Relaxed structures from a DFT study of MoBr adsorbed on Mo/N-terminated β-Mo2N(001)

They can include metastable forms and reference structures, such as a clean host or a free molecule. Learned potentials proposed many of the starting structures, and made any amorphous part.

A slab (BrMo73N36), relaxed in rev-vdW-DF2 with the first 72 atoms held:
110
Lattice="12.0037 0 0 -3.0009 9.0027 0 0 0 27.5" pbc="T T F"
Mo 1.511 1.5 6
Mo 7.512 1.5 6
Mo -1.49 4.501 6
Mo 4.511 4.501 6
Mo 1.51 7.502 6
Mo 7.512 7.502 6
N 0.01 0 6.094
N 6.012 0 6.094
N 3.011 3.001 6.094
N 9.013 3.001 6.094
N 0.01 6.002 6.094
N 6.012 6.002 6.094
Mo 4.511 1.5 6.189
Mo 10.513 1.5 6.189
Mo 1.511 4.501 6.189
Mo 7.512 4.501 6.189
Mo -1.49 7.502 6.189
Mo 4.511 7.502 6.189
Mo 3.011 0 7.997
Mo 9.013 0 7.997
Mo 0.01 3.001 7.997
Mo 6.012 3.001 7.997
Mo 3.011 6.002 7.997
Mo 9.013 6.002 7.997
N 1.511 1.5 8.091
N 7.512 1.5 8.091
N -1.49 4.501 8.091
N 4.511 4.501 8.091
N 1.51 7.502 8.091
N 7.512 7.502 8.091
Mo 0.01 0 8.185
Mo 6.012 0 8.185
Mo 3.011 3.001 8.185
Mo 9.013 3.001 8.185
Mo 0.01 6.002 8.185
Mo 6.012 6.002 8.185
Mo 4.511 1.5 9.993
Mo 10.513 1.5 9.993
Mo 1.511 4.501 9.993
Mo 7.512 4.501 9.993
Mo -1.49 7.502 9.993
Mo 4.511 7.502 9.993
N 3.011 0 10.088
N 9.013 0 10.088
N 0.01 3.001 10.088
N 6.012 3.001 10.088
N 3.011 6.002 10.088
N 9.013 6.002 10.088
Mo 1.511 1.5 10.182
Mo 7.512 1.5 10.182
Mo -1.49 4.501 10.182
Mo 4.511 4.501 10.182
Mo 1.51 7.502 10.182
Mo 7.512 7.502 10.182
Mo 0.01 0 11.99
Mo 6.012 0 11.99
Mo 3.011 3.001 11.99
Mo 9.013 3.001 11.99
Mo 0.01 6.002 11.99
Mo 6.012 6.002 11.99
N 4.511 1.5 12.084
N 10.513 1.5 12.084
N 1.511 4.501 12.084
N 7.512 4.501 12.084
N -1.49 7.502 12.084
N 4.511 7.502 12.084
Mo 3.011 0 12.178
Mo 9.013 0 12.178
Mo 0.01 3.001 12.178
Mo 6.012 3.001 12.178
Mo 3.011 6.002 12.178
Mo 9.013 6.002 12.178
N 3.01 3 14.038
N 0.011 0.005 14.057
N 6.005 0.009 14.054
Mo 1.528 1.516 14.127
Mo 7.512 1.479 14.134
N 9.014 3 14.056
Mo 4.5 4.474 14.135
N -0.008 6.022 14.051
N 6.026 5.982 14.051
Mo 1.529 7.514 14.136
Mo 1.484 4.537 14.234
Mo 7.55 4.533 14.247
Mo 10.498 4.51 14.167
Mo -1.535 7.472 14.247
Mo 4.526 7.47 14.235
Mo 7.533 7.488 14.166
Mo 4.507 1.51 14.305
Mo 10.52 1.51 14.257
Mo -0.015 2.998 15.971
Mo -0.004 5.984 16.043
Mo 3.013 6.01 15.975
Mo 9.013 5.998 15.99
Mo 6.004 6.056 16.046
Mo 6.034 9.001 15.98
Mo 3.036 0.006 16.084
Mo 6.023 2.974 16.085
Mo 9.033 3.007 16.052
Mo 2.968 3.052 16.113
Mo 3.028 8.982 16.094
Mo 8.971 8.995 16.054
N 1.421 1.499 16.233
N 4.536 4.579 16.248
N 7.593 1.476 16.261
N 1.507 7.433 16.276
N -1.502 4.512 16.353
N 7.524 7.489 16.353
Mo 4.46 1.546 17.477
Br 2.904 3.106 18.832

A slab (BrMo73N36), relaxed in rev-vdW-DF2 with the first 72 atoms held:
110
Lattice="12.0037 0 0 -3.0009 9.0027 0 0 0 27.5" pbc="T T F"
Mo 1.511 1.5 6
Mo 7.512 1.5 6
Mo -1.49 4.501 6
Mo 4.511 4.501 6
Mo 1.51 7.502 6
Mo 7.512 7.502 6
N 0.01 0 6.094
N 6.012 0 6.094
N 3.011 3.001 6.094
N 9.013 3.001 6.094
N 0.01 6.002 6.094
N 6.012 6.002 6.094
Mo 4.511 1.5 6.189
Mo 10.513 1.5 6.189
Mo 1.511 4.501 6.189
Mo 7.512 4.501 6.189
Mo -1.49 7.502 6.189
Mo 4.511 7.502 6.189
Mo 3.011 0 7.997
Mo 9.013 0 7.997
Mo 0.01 3.001 7.997
Mo 6.012 3.001 7.997
Mo 3.011 6.002 7.997
Mo 9.013 6.002 7.997
N 1.511 1.5 8.091
N 7.512 1.5 8.091
N -1.49 4.501 8.091
N 4.511 4.501 8.091
N 1.51 7.502 8.091
N 7.512 7.502 8.091
Mo 0.01 0 8.185
Mo 6.012 0 8.185
Mo 3.011 3.001 8.185
Mo 9.013 3.001 8.185
Mo 0.01 6.002 8.185
Mo 6.012 6.002 8.185
Mo 4.511 1.5 9.993
Mo 10.513 1.5 9.993
Mo 1.511 4.501 9.993
Mo 7.512 4.501 9.993
Mo -1.49 7.502 9.993
Mo 4.511 7.502 9.993
N 3.011 0 10.088
N 9.013 0 10.088
N 0.01 3.001 10.088
N 6.012 3.001 10.088
N 3.011 6.002 10.088
N 9.013 6.002 10.088
Mo 1.511 1.5 10.182
Mo 7.512 1.5 10.182
Mo -1.49 4.501 10.182
Mo 4.511 4.501 10.182
Mo 1.51 7.502 10.182
Mo 7.512 7.502 10.182
Mo 0.01 0 11.99
Mo 6.012 0 11.99
Mo 3.011 3.001 11.99
Mo 9.013 3.001 11.99
Mo 0.01 6.002 11.99
Mo 6.012 6.002 11.99
N 4.511 1.5 12.084
N 10.513 1.5 12.084
N 1.511 4.501 12.084
N 7.512 4.501 12.084
N -1.49 7.502 12.084
N 4.511 7.502 12.084
Mo 3.011 0 12.178
Mo 9.013 0 12.178
Mo 0.01 3.001 12.178
Mo 6.012 3.001 12.178
Mo 3.011 6.002 12.178
Mo 9.013 6.002 12.178
N 5.997 0.021 14.05
Mo 7.522 1.516 14.146
N 3.009 3.002 14.054
N 9.018 3.001 14.057
Mo -1.49 4.488 14.14
Mo 4.511 4.515 14.14
N 0.013 6.001 14.054
N 6.007 6.003 14.057
Mo 7.503 7.487 14.146
N -2.976 8.983 14.05
Mo 1.527 1.487 14.162
Mo 4.466 1.465 14.246
Mo 10.524 1.479 14.243
Mo -1.445 7.537 14.247
Mo 1.495 7.516 14.162
Mo 4.501 7.524 14.243
Mo 1.511 4.502 14.258
Mo 7.513 4.502 14.264
Mo 0.001 0.038 16.043
Mo 3.011 0 15.991
Mo 9.013 0 15.981
Mo 0.027 2.995 15.979
Mo 2.995 6.008 15.979
Mo 3.019 8.965 16.043
Mo 2.981 2.999 16.051
Mo 6.032 3.034 16.076
Mo 8.978 3.025 16.103
Mo 0.039 6.003 16.051
Mo 6.047 5.978 16.102
Mo 8.993 5.97 16.075
N 7.504 1.433 16.281
N 1.522 1.486 16.346
N -1.411 4.484 16.268
N 4.432 4.519 16.267
N 1.499 7.517 16.346
N 7.521 7.569 16.281
Mo 7.511 4.499 17.603
Br 7.507 4.493 20.027

A slab (BrMo73N36), relaxed in rev-vdW-DF2 with the first 72 atoms held:
110
Lattice="12.0037 0 0 -3.0009 9.0027 0 0 0 27.5" pbc="T T F"
Mo 1.511 1.5 6
Mo 7.512 1.5 6
Mo -1.49 4.501 6
Mo 4.511 4.501 6
Mo 1.51 7.502 6
Mo 7.512 7.502 6
N 0.01 0 6.094
N 6.012 0 6.094
N 3.011 3.001 6.094
N 9.013 3.001 6.094
N 0.01 6.002 6.094
N 6.012 6.002 6.094
Mo 4.511 1.5 6.189
Mo 10.513 1.5 6.189
Mo 1.511 4.501 6.189
Mo 7.512 4.501 6.189
Mo -1.49 7.502 6.189
Mo 4.511 7.502 6.189
Mo 3.011 0 7.997
Mo 9.013 0 7.997
Mo 0.01 3.001 7.997
Mo 6.012 3.001 7.997
Mo 3.011 6.002 7.997
Mo 9.013 6.002 7.997
N 1.511 1.5 8.091
N 7.512 1.5 8.091
N -1.49 4.501 8.091
N 4.511 4.501 8.091
N 1.51 7.502 8.091
N 7.512 7.502 8.091
Mo 0.01 0 8.185
Mo 6.012 0 8.185
Mo 3.011 3.001 8.185
Mo 9.013 3.001 8.185
Mo 0.01 6.002 8.185
Mo 6.012 6.002 8.185
Mo 4.511 1.5 9.993
Mo 10.513 1.5 9.993
Mo 1.511 4.501 9.993
Mo 7.512 4.501 9.993
Mo -1.49 7.502 9.993
Mo 4.511 7.502 9.993
N 3.011 0 10.088
N 9.013 0 10.088
N 0.01 3.001 10.088
N 6.012 3.001 10.088
N 3.011 6.002 10.088
N 9.013 6.002 10.088
Mo 1.511 1.5 10.182
Mo 7.512 1.5 10.182
Mo -1.49 4.501 10.182
Mo 4.511 4.501 10.182
Mo 1.51 7.502 10.182
Mo 7.512 7.502 10.182
Mo 0.01 0 11.99
Mo 6.012 0 11.99
Mo 3.011 3.001 11.99
Mo 9.013 3.001 11.99
Mo 0.01 6.002 11.99
Mo 6.012 6.002 11.99
N 4.511 1.5 12.084
N 10.513 1.5 12.084
N 1.511 4.501 12.084
N 7.512 4.501 12.084
N -1.49 7.502 12.084
N 4.511 7.502 12.084
Mo 3.011 0 12.178
Mo 9.013 0 12.178
Mo 0.01 3.001 12.178
Mo 6.012 3.001 12.178
Mo 3.011 6.002 12.178
Mo 9.013 6.002 12.178
N -2.977 8.986 14.048
N 5.994 0.021 14.051
N 3.011 2.999 14.053
N 9.015 2.999 14.058
Mo -1.478 4.479 14.117
Mo 4.518 4.509 14.145
N 0.015 5.999 14.05
N 6.003 6.004 14.057
Mo 7.495 7.502 14.126
Mo 1.522 1.491 14.16
Mo 7.514 1.52 14.152
Mo 10.522 1.484 14.242
Mo -1.443 7.54 14.244
Mo 1.493 7.514 14.158
Mo 4.505 7.527 14.243
Mo 4.467 1.465 14.252
Mo 1.51 4.494 14.255
Mo 7.513 4.504 14.258
Mo 0.011 0.041 16.041
Mo 0.007 2.995 15.984
Mo 2.979 3 16.047
Mo 0.053 6.012 16.048
Mo 2.999 6 15.978
Mo 0.001 8.994 15.987
Mo 3.026 8.964 16.041
Mo 6.007 8.994 15.98
Mo 5.966 2.971 16.081
Mo 8.959 3.049 16.106
Mo 6.082 5.966 16.107
Mo 9.028 5.997 16.062
N -1.406 4.495 16.244
N 7.519 1.439 16.271
N 1.524 1.492 16.345
N 4.439 4.532 16.257
N 1.506 7.523 16.345
N 7.527 7.577 16.262
Mo 7.559 4.557 17.577
Br 5.94 2.948 18.791

A slab (BrMo73N36), relaxed in rev-vdW-DF2 with the first 72 atoms held:
110
Lattice="12.0037 0 0 -3.0009 9.0027 0 0 0 27.5" pbc="T T F"
Mo 1.511 1.5 6
Mo 7.512 1.5 6
Mo -1.49 4.501 6
Mo 4.511 4.501 6
Mo 1.51 7.502 6
Mo 7.512 7.502 6
N 0.01 0 6.094
N 6.012 0 6.094
N 3.011 3.001 6.094
N 9.013 3.001 6.094
N 0.01 6.002 6.094
N 6.012 6.002 6.094
Mo 4.511 1.5 6.189
Mo 10.513 1.5 6.189
Mo 1.511 4.501 6.189
Mo 7.512 4.501 6.189
Mo -1.49 7.502 6.189
Mo 4.511 7.502 6.189
Mo 3.011 0 7.997
Mo 9.013 0 7.997
Mo 0.01 3.001 7.997
Mo 6.012 3.001 7.997
Mo 3.011 6.002 7.997
Mo 9.013 6.002 7.997
N 1.511 1.5 8.091
N 7.512 1.5 8.091
N -1.49 4.501 8.091
N 4.511 4.501 8.091
N 1.51 7.502 8.091
N 7.512 7.502 8.091
Mo 0.01 0 8.185
Mo 6.012 0 8.185
Mo 3.011 3.001 8.185
Mo 9.013 3.001 8.185
Mo 0.01 6.002 8.185
Mo 6.012 6.002 8.185
Mo 4.511 1.5 9.993
Mo 10.513 1.5 9.993
Mo 1.511 4.501 9.993
Mo 7.512 4.501 9.993
Mo -1.49 7.502 9.993
Mo 4.511 7.502 9.993
N 3.011 0 10.088
N 9.013 0 10.088
N 0.01 3.001 10.088
N 6.012 3.001 10.088
N 3.011 6.002 10.088
N 9.013 6.002 10.088
Mo 1.511 1.5 10.182
Mo 7.512 1.5 10.182
Mo -1.49 4.501 10.182
Mo 4.511 4.501 10.182
Mo 1.51 7.502 10.182
Mo 7.512 7.502 10.182
Mo 0.01 0 11.99
Mo 6.012 0 11.99
Mo 3.011 3.001 11.99
Mo 9.013 3.001 11.99
Mo 0.01 6.002 11.99
Mo 6.012 6.002 11.99
N 4.511 1.5 12.084
N 10.513 1.5 12.084
N 1.511 4.501 12.084
N 7.512 4.501 12.084
N -1.49 7.502 12.084
N 4.511 7.502 12.084
Mo 3.011 0 12.178
Mo 9.013 0 12.178
Mo 0.01 3.001 12.178
Mo 6.012 3.001 12.178
Mo 3.011 6.002 12.178
Mo 9.013 6.002 12.178
N 9.014 3.002 14.039
N 5.999 0.02 14.053
Mo 7.524 1.53 14.142
N 3.009 3.001 14.056
Mo 4.51 4.523 14.132
Mo 10.496 4.488 14.121
N 0.01 5.998 14.056
N 6.018 5.992 14.054
Mo 7.492 7.491 14.139
N -2.974 8.982 14.052
Mo 1.526 1.492 14.168
Mo 4.474 1.47 14.248
Mo 10.541 1.465 14.233
Mo -1.445 7.533 14.246
Mo 1.489 7.517 14.166
Mo 4.497 7.535 14.236
Mo 1.504 4.492 14.257
Mo 7.515 4.493 14.306
Mo 0.023 0.018 16.043
Mo 3.01 0.004 15.99
Mo 0.032 3.005 15.969
Mo 2.989 6.004 15.98
Mo 3.02 8.951 16.047
Mo 6.01 8.993 15.976
Mo 9.049 2.942 16.113
Mo 2.99 2.994 16.052
Mo 5.997 3.029 16.085
Mo 0.054 6.012 16.052
Mo 5.997 6.022 16.095
Mo 8.991 5.991 16.087
N -1.401 4.503 16.226
N 7.486 1.423 16.256
N 4.431 4.526 16.259
N 7.515 7.573 16.278
N 1.52 1.49 16.352
N 1.501 7.518 16.353
Mo 7.567 4.457 17.477
Br 9.124 2.896 18.832

A slab (BrMo73N36), relaxed in rev-vdW-DF2 with the first 72 atoms held:
110
Lattice="12.0037 0 0 -3.0009 9.0027 0 0 0 27.5" pbc="T T F"
Mo 1.511 1.5 6
Mo 7.512 1.5 6
Mo -1.49 4.501 6
Mo 4.511 4.501 6
Mo 1.51 7.502 6
Mo 7.512 7.502 6
N 0.01 0 6.094
N 6.012 0 6.094
N 3.011 3.001 6.094
N 9.013 3.001 6.094
N 0.01 6.002 6.094
N 6.012 6.002 6.094
Mo 4.511 1.5 6.189
Mo 10.513 1.5 6.189
Mo 1.511 4.501 6.189
Mo 7.512 4.501 6.189
Mo -1.49 7.502 6.189
Mo 4.511 7.502 6.189
Mo 3.011 0 7.997
Mo 9.013 0 7.997
Mo 0.01 3.001 7.997
Mo 6.012 3.001 7.997
Mo 3.011 6.002 7.997
Mo 9.013 6.002 7.997
N 1.511 1.5 8.091
N 7.512 1.5 8.091
N -1.49 4.501 8.091
N 4.511 4.501 8.091
N 1.51 7.502 8.091
N 7.512 7.502 8.091
Mo 0.01 0 8.185
Mo 6.012 0 8.185
Mo 3.011 3.001 8.185
Mo 9.013 3.001 8.185
Mo 0.01 6.002 8.185
Mo 6.012 6.002 8.185
Mo 4.511 1.5 9.993
Mo 10.513 1.5 9.993
Mo 1.511 4.501 9.993
Mo 7.512 4.501 9.993
Mo -1.49 7.502 9.993
Mo 4.511 7.502 9.993
N 3.011 0 10.088
N 9.013 0 10.088
N 0.01 3.001 10.088
N 6.012 3.001 10.088
N 3.011 6.002 10.088
N 9.013 6.002 10.088
Mo 1.511 1.5 10.182
Mo 7.512 1.5 10.182
Mo -1.49 4.501 10.182
Mo 4.511 4.501 10.182
Mo 1.51 7.502 10.182
Mo 7.512 7.502 10.182
Mo 0.01 0 11.99
Mo 6.012 0 11.99
Mo 3.011 3.001 11.99
Mo 9.013 3.001 11.99
Mo 0.01 6.002 11.99
Mo 6.012 6.002 11.99
N 4.511 1.5 12.084
N 10.513 1.5 12.084
N 1.511 4.501 12.084
N 7.512 4.501 12.084
N -1.49 7.502 12.084
N 4.511 7.502 12.084
Mo 3.011 0 12.178
Mo 9.013 0 12.178
Mo 0.01 3.001 12.178
Mo 6.012 3.001 12.178
Mo 3.011 6.002 12.178
Mo 9.013 6.002 12.178
N 0.024 5.987 14.048
N 6.011 -0.001 14.053
Mo 1.522 1.479 14.117
Mo 7.518 1.509 14.143
N 3.015 2.998 14.05
N 9.004 3.004 14.057
Mo 10.497 4.5 14.129
N 5.993 6.023 14.051
N -2.989 9.001 14.058
Mo 1.557 4.539 14.244
Mo 4.493 4.513 14.158
Mo 7.505 4.527 14.243
Mo -1.482 7.486 14.242
Mo 1.522 7.494 14.16
Mo 7.513 7.522 14.152
Mo 4.511 1.494 14.255
Mo 10.516 1.505 14.258
Mo 4.467 7.468 14.252
Mo 3.053 3.012 16.048
Mo 6 3.001 15.978
Mo 0.009 6.043 16.041
Mo 3.001 5.995 15.986
Mo 6.027 5.964 16.041
Mo 9.007 5.995 15.98
Mo 0.006 8.998 15.984
Mo 2.978 9.001 16.047
Mo 11.96 0.049 16.105
Mo 0.026 2.997 16.062
Mo 9.084 2.967 16.108
Mo 5.965 8.973 16.081
N 1.593 1.495 16.246
N 7.439 1.532 16.255
N 4.506 4.523 16.345
N -1.476 4.578 16.264
N 7.518 7.442 16.271
N 1.522 7.494 16.345
Mo 10.554 1.555 17.576
Br 5.934 8.952 18.791
